Relaxed structures: R-3m KLaTe2(0001) on R-3 La4Ti3O12(0001)

4 cells of KLaTe2(0001) on 3 of La4Ti3O12(0001), with [11-20] along [10-10]; the film is strained by +2.4% and +2.4% in the plane and −2.1% along its normal. The learned potential PET-MAD placed the film on the substrate, for up to three pairs of terminations. DFT then relaxed up to 6 Å on each side of the interface, with the rest of the substrate held and the rest of the film rigid, and the same atoms of each slab alone.

The interface (12 K, 48 La, 108 O, 24 Te and 27 Ti atoms), relaxed in r2SCAN+rVV10:
219
Lattice="0 9.6121 0 -8.3244 -4.8061 0 0 0 64" pbc="T T F"
O -7.151 -3.61 7.737
O -5.1 -1.613 7.737
La -2.775 -1.595 7.706
O -7.169 0.423 7.736
O -1.62 0.423 7.736
O -4.377 1.196 7.737
O -7.875 3.193 7.737
La -5.55 3.211 7.706
O -2.325 3.193 7.737
La 0 3.211 7.706
O -4.394 5.229 7.736
O -1.602 6.003 7.737
Ti -5.551 -3.203 8.516
Ti -2.776 1.603 8.516
Ti -0.001 6.41 8.516
La -5.551 0.001 9.644
La -0.001 0.001 9.644
La -2.776 4.807 9.644
O -6.79 -2.079 9.85
O -3.133 -0.038 9.847
O -4.015 2.727 9.85
O -5.908 4.768 9.847
O -0.358 4.768 9.847
O -1.24 7.533 9.85
O -6.735 2.112 9.856
O -1.185 2.112 9.856
O -3.96 6.918 9.856
Ti -2.774 -1.602 10.988
Ti -5.549 3.204 10.988
Ti 0 3.204 10.988
O -7.986 -3.192 12.041
O -4.315 -1.093 12.045
O -7.105 -0.512 12.034
O -1.555 -0.512 12.034
O -5.211 1.615 12.041
O -7.09 3.713 12.045
O -1.54 3.713 12.045
O -4.33 4.294 12.034
O -2.436 6.421 12.041
La -5.55 -3.204 12.141
La -2.775 1.602 12.141
La 0 6.408 12.141
Ti -5.55 0 13.324
Ti 0 0 13.324
Ti -2.775 4.806 13.324
O -5.916 -1.638 14.14
O -3.948 0.502 14.14
O -6.785 1.136 14.14
O -1.236 1.136 14.14
O -3.141 3.168 14.14
O -6.723 5.308 14.14
O -1.173 5.308 14.14
O -4.01 5.942 14.14
O -0.366 7.974 14.14
La -2.775 -1.602 14.442
La -5.55 3.204 14.442
La 0 3.204 14.442
La -5.55 -3.204 16.14
La -2.775 1.602 16.14
La 0 6.408 16.14
O -7.958 -3.168 16.442
O -4.314 -1.136 16.442
O -7.151 -0.502 16.442
O -1.602 -0.502 16.442
O -5.183 1.638 16.442
O -7.089 3.67 16.442
O -1.539 3.67 16.442
O -4.377 4.304 16.442
O -2.409 6.444 16.442
Ti -5.55 0 17.258
Ti 0 0 17.258
Ti -2.775 4.806 17.258
La -2.775 -1.602 18.441
La -5.55 3.204 18.441
La 0 3.204 18.441
O -5.87 -1.604 18.558
O -4 0.525 18.558
O -6.778 1.079 18.558
O -1.229 1.079 18.558
O -3.095 3.202 18.558
O -6.775 5.331 18.558
O -1.226 5.331 18.558
O -4.004 5.885 18.558
O -0.32 8.008 18.558
Ti -5.55 -3.204 19.638
Ti -2.775 1.602 19.638
Ti 0 6.408 19.638
O -7.096 -2.681 20.717
O -4.324 -2.127 20.717
O -8.004 0.002 20.717
O -2.454 0.002 20.717
O -4.321 2.125 20.717
O -7.099 2.679 20.717
O -1.549 2.679 20.717
O -5.229 4.808 20.717
O -1.546 6.931 20.717
La -5.55 0 20.834
La 0 0 20.834
La -2.775 4.806 20.834
Ti -2.775 -1.602 22.018
Ti -5.55 3.204 22.018
Ti 0 3.204 22.018
O -6.723 -1.1 22.834
O -4.01 -0.466 22.834
O -5.916 1.566 22.834
O -0.366 1.566 22.834
O -3.948 3.706 22.834
O -6.785 4.34 22.834
O -1.236 4.34 22.834
O -3.141 6.372 22.834
O -1.173 8.512 22.834
La -5.55 -3.204 23.136
La -2.775 1.602 23.136
La 0 6.408 23.136
La -5.55 0 24.834
La 0 0 24.834
La -2.775 4.806 24.834
O -7.089 -2.738 25.136
O -4.377 -2.104 25.136
O -7.958 0.036 25.136
O -2.409 0.036 25.136
O -4.314 2.068 25.136
O -7.151 2.702 25.136
O -1.602 2.702 25.136
O -5.183 4.842 25.136
O -1.539 6.874 25.136
Ti -2.775 -1.602 25.952
Ti -5.55 3.204 25.952
Ti 0 3.204 25.952
La -5.552 -3.177 27.13
La -2.749 1.59 27.13
La -0.022 6.392 27.13
O -4.014 -0.505 27.225
O -3.106 6.386 27.225
O -1.203 8.534 27.224
O -6.803 -1.041 27.256
O -5.906 1.611 27.277
O -0.273 1.606 27.258
O -3.99 3.69 27.276
O -1.246 4.239 27.257
O -6.75 4.309 27.278
Ti -8.323 -4.806 28.325
Ti -5.551 -0.002 28.325
Ti -2.773 4.804 28.325
O -5.192 -1.683 29.294
O -1.635 0.53 29.294
O -1.497 5.955 29.295
O -4.365 1.07 29.397
O -7.988 3.242 29.395
O -4.296 5.294 29.395
O -7.176 -3.755 29.547
O -7.035 0.466 29.545
La -5.549 3.202 29.481
O -2.437 3.283 29.545
La -2.774 8.009 29.536
La 0 3.202 29.616
Ti -5.521 -3.081 30.726
Ti -2.678 1.512 30.727
Ti -0.123 6.367 30.727
O -6.594 -1.852 31.529
O -3.257 -0.041 31.497
O -1.078 1.829 31.53
O -0.648 4.823 31.53
O -3.886 6.808 31.494
O -1.178 7.645 31.497
O -6.883 2.189 31.556
O -4.004 2.553 31.557
O -5.758 4.865 31.559
La -5.517 0.351 31.76
La -8.032 4.598 31.766
La -3.098 4.653 31.764
K -8.323 -1.608 33.385
K -2.774 8.001 33.49
Te -5.548 3.192 35.21
Te -5.579 -1.529 35.288
Te -1.289 0.767 35.286
Te -1.452 5.519 35.288
La -4.156 0.829 36.961
La -8.285 3.157 36.962
La -4.205 5.57 36.965
La -8.323 -1.621 37.115
Te -6.937 0.781 38.721
Te -2.775 3.184 38.721
Te -6.937 5.587 38.721
Te -2.775 7.99 38.721
K -5.552 -1.622 40.949
K -1.39 0.781 40.949
K -5.552 3.184 40.949
K -1.39 5.587 40.949
Te -4.164 0.781 43.179
Te -0.002 3.184 43.179
Te -4.164 5.587 43.179
Te -0.002 7.99 43.179
La -6.937 0.783 44.906
La -2.775 3.186 44.906
La -6.937 5.589 44.906
La -2.775 7.992 44.906
Te -5.55 -1.622 46.634
Te -1.387 0.781 46.634
Te -5.55 3.184 46.634
Te -1.387 5.587 46.634
K -4.164 0.781 48.862
K -0.002 3.184 48.862
K -4.164 5.588 48.862
K -0.002 7.99 48.862
Te -6.939 0.781 51.092
Te -2.776 3.184 51.092
Te -6.939 5.587 51.092
Te -2.776 7.99 51.092
La -5.583 -1.625 52.835
La -1.354 0.779 52.782
La -5.583 3.181 52.835
La -1.354 5.585 52.782
Te -8.315 -1.623 54.506
Te -4.163 0.778 54.547
Te -8.315 3.184 54.506
Te -4.163 5.584 54.547
K -2.745 3.179 56.387
K -2.745 7.985 56.387

The strained slab of R-3m KLaTe2(0001) alone (12 K, 12 La and 24 Te atoms), relaxed in r2SCAN+rVV10:
48
Lattice="0 9.6121 0 -8.3244 -4.8061 0 0 0 36" pbc="T T F"
K -2.801 3.175 6.527
K -2.801 7.981 6.527
Te -1.375 0.772 8.35
Te -1.375 5.579 8.35
Te -5.559 -1.631 8.384
Te -5.559 3.176 8.385
La -8.296 -1.632 10.086
La -4.187 0.771 10.099
La -8.296 3.174 10.086
La -4.187 5.578 10.099
Te -6.937 0.77 11.813
Te -2.775 3.173 11.813
Te -6.937 5.576 11.813
Te -2.775 7.979 11.813
K -5.552 -1.633 14.041
K -1.389 0.77 14.041
K -5.552 3.173 14.041
K -1.389 5.576 14.041
Te -4.164 0.77 16.27
Te -0.002 3.173 16.27
Te -4.164 5.576 16.27
Te -0.002 7.979 16.27
La -6.937 0.771 17.998
La -2.774 3.174 17.998
La -6.937 5.577 17.998
La -2.774 7.98 17.998
Te -5.549 -1.633 19.726
Te -1.387 0.77 19.726
Te -5.549 3.173 19.726
Te -1.387 5.576 19.726
K -4.164 0.77 21.954
K -0.002 3.173 21.954
K -4.164 5.576 21.954
K -0.002 7.979 21.954
Te -6.938 0.77 24.183
Te -2.776 3.173 24.183
Te -6.938 5.576 24.183
Te -2.776 7.979 24.183
La -5.582 -1.637 25.926
La -1.354 0.767 25.873
La -5.582 3.169 25.926
La -1.354 5.573 25.873
Te -8.315 -1.634 27.597
Te -4.163 0.767 27.638
Te -8.315 3.172 27.597
Te -4.163 5.573 27.638
K -2.745 3.167 29.479
K -2.745 7.973 29.479
